Relaxed crystal structures

Hf2V3Ga (P63/mmc), relaxed in r2SCAN:
{"group": "P6_3/mmc", "cell": {"a": 5.2, "c": 8.582}, "sites": [["Hf", "4f", "1/3", "2/3", 0.06], ["Ga", "2a", 0, 0, 0], ["V", "6h", 0.8236, 0.6472, 0.25]]}

V3Ni2Si (Fd-3m), relaxed in r2SCAN:
{"group": "Fd-3m", "origin": 2, "cell": {"a": 10.61}, "sites": [["V", "48f", 0.3143, 0.125, 0.125], ["Ni", "32e", 0.2895, 0.2895, 0.2895], ["Si", "16d", 0.5, 0.5, 0.5]]}

V3Ni2Si (Fd-3m), relaxed in PBEsol:
{"group": "Fd-3m", "origin": 2, "cell": {"a": 10.512}, "sites": [["V", "48f", 0.3235, 0.125, 0.125], ["Ni", "32e", 0.2883, 0.2883, 0.2883], ["Si", "16d", 0.5, 0.5, 0.5]]}

V3Ni2Ge (Fd-3m), relaxed in r2SCAN:
{"group": "Fd-3m", "origin": 2, "cell": {"a": 10.738}, "sites": [["V", "48f", 0.3118, 0.125, 0.125], ["Ni", "32e", 0.2873, 0.2873, 0.2873], ["Ge", "16d", 0.5, 0.5, 0.5]]}

V3Co2Si (Fd-3m), relaxed in r2SCAN:
{"group": "Fd-3m", "origin": 2, "cell": {"a": 10.533}, "sites": [["V", "48f", 0.3187, 0.125, 0.125], ["Co", "32e", 0.2887, 0.2887, 0.2887], ["Si", "16d", 0.5, 0.5, 0.5]]}

V3MnFe2 (P4/mmm), relaxed in r2SCAN:
{"group": "P4/mmm", "cell": {"a": 2.969, "c": 8.936}, "sites": [["Mn", "1a", 0, 0, 0], ["Fe", "2g", 0, 0, 0.333], ["V", "2h", 0.5, 0.5, 0.1702], ["V", "1d", 0.5, 0.5, 0.5]]}

V3MnFe2 (P-3m1), relaxed in r2SCAN:
{"group": "P-3m1", "cell": {"a": 4.204, "c": 5.148}, "sites": [["Mn", "1a", 0, 0, 0], ["V", "1b", 0, 0, 0.5], ["Fe", "2d", "1/3", "2/3", 0.3287], ["V", "2d", "1/3", "2/3", 0.8312]]}

V3Mn2Co (P-3m1), relaxed in r2SCAN:
{"group": "P-3m1", "cell": {"a": 4.073, "c": 4.992}, "sites": [["Co", "1a", 0, 0, 0], ["V", "1b", 0, 0, 0.5], ["Mn", "2d", "1/3", "2/3", 0.3319], ["V", "2d", "1/3", "2/3", 0.8307]]}

V3CrFe2 (P-3m1), relaxed in r2SCAN:
{"group": "P-3m1", "cell": {"a": 4.177, "c": 5.1}, "sites": [["Cr", "1a", 0, 0, 0], ["V", "1b", 0, 0, 0.5], ["Fe", "2d", "1/3", "2/3", 0.3283], ["V", "2d", "1/3", "2/3", 0.8334]]}

V3CrFe2 (P4/mmm), relaxed in r2SCAN:
{"group": "P4/mmm", "cell": {"a": 2.949, "c": 8.834}, "sites": [["Cr", "1a", 0, 0, 0], ["Fe", "2g", 0, 0, 0.3316], ["V", "2h", 0.5, 0.5, 0.1672], ["V", "1d", 0.5, 0.5, 0.5]]}

V3Mn2Fe (P-3m1), relaxed in r2SCAN:
{"group": "P-3m1", "cell": {"a": 4.222, "c": 5.171}, "sites": [["Fe", "1a", 0, 0, 0], ["V", "1b", 0, 0, 0.5], ["Mn", "2d", "1/3", "2/3", 0.3361], ["V", "2d", "1/3", "2/3", 0.8356]]}

V3Mn2Fe (P-3m1), relaxed in PBEsol:
{"group": "P-3m1", "cell": {"a": 4.006, "c": 4.908}, "sites": [["Fe", "1a", 0, 0, 0], ["V", "1b", 0, 0, 0.5], ["Mn", "2d", "1/3", "2/3", 0.3311], ["V", "2d", "1/3", "2/3", 0.8305]]}

V3Mn2Fe (Cmmm), relaxed in r2SCAN:
{"group": "Cmmm", "cell": {"a": 4.218, "b": 12.652, "c": 5.983}, "sites": [["V", "4k", 0, 0, 0.2481], ["V", "8n", 0, 0.3325, 0.2472], ["Fe", "4i", 0, 0.1657, 0], ["Mn", "2b", 0.5, 0, 0], ["Mn", "2c", 0.5, 0, 0.5], ["Mn", "4j", 0, 0.1671, 0.5]]}

V3Mn2Fe (Pm), relaxed in r2SCAN:
{"group": "Pm", "cell": {"a": 9.018, "b": 4.635, "c": 9.098, "beta": 90.51}, "sites": [["Fe", "1a", 0, 0, 0], ["Mn", "1b", 0.5056, 0.5, 0.494], ["V", "1a", 0.4015, 0, 0.3922], ["V", "1a", 0.6069, 0, 0.5933], ["V", "1b", 0.098, 0.5, 0.889], ["V", "1b", 0.89, 0.5, 0.0914], ["Mn", "1a", 0.464, 0, 0.1213], ["Mn", "1a", 0.5362, 0, 0.8639], ["V", "1a", 0.1297, 0, 0.4667], ["Mn", "1a", 0.8715, 0, 0.53], ["V", "1b", 0.3676, 0.5, 0.9576], ["V", "1b", 0.6224, 0.5, 0.0282], ["Mn", "1b", 0.0366, 0.5, 0.6191], ["Mn", "1b", 0.9627, 0.5, 0.3653], ["Mn", "1a", 0.7433, 0, 0.0526], ["Mn", "1a", 0.2572, 0, 0.9289], ["Mn", "1a", 0.0674, 0, 0.7433], ["Mn", "1a", 0.9375, 0, 0.2488], ["Fe", "1b", 0.4351, 0.5, 0.2387], ["Fe", "1b", 0.5698, 0.5, 0.7495], ["Fe", "1b", 0.7598, 0.5, 0.5556], ["Fe", "1b", 0.2463, 0.5, 0.4288], ["V", "2c", 0.1854, 0.253, 0.1824], ["V", "2c", 0.8151, 0.249, 0.8035], ["V", "2c", 0.3264, 0.2492, 0.6756], ["V", "2c", 0.6847, 0.246, 0.3058]]}
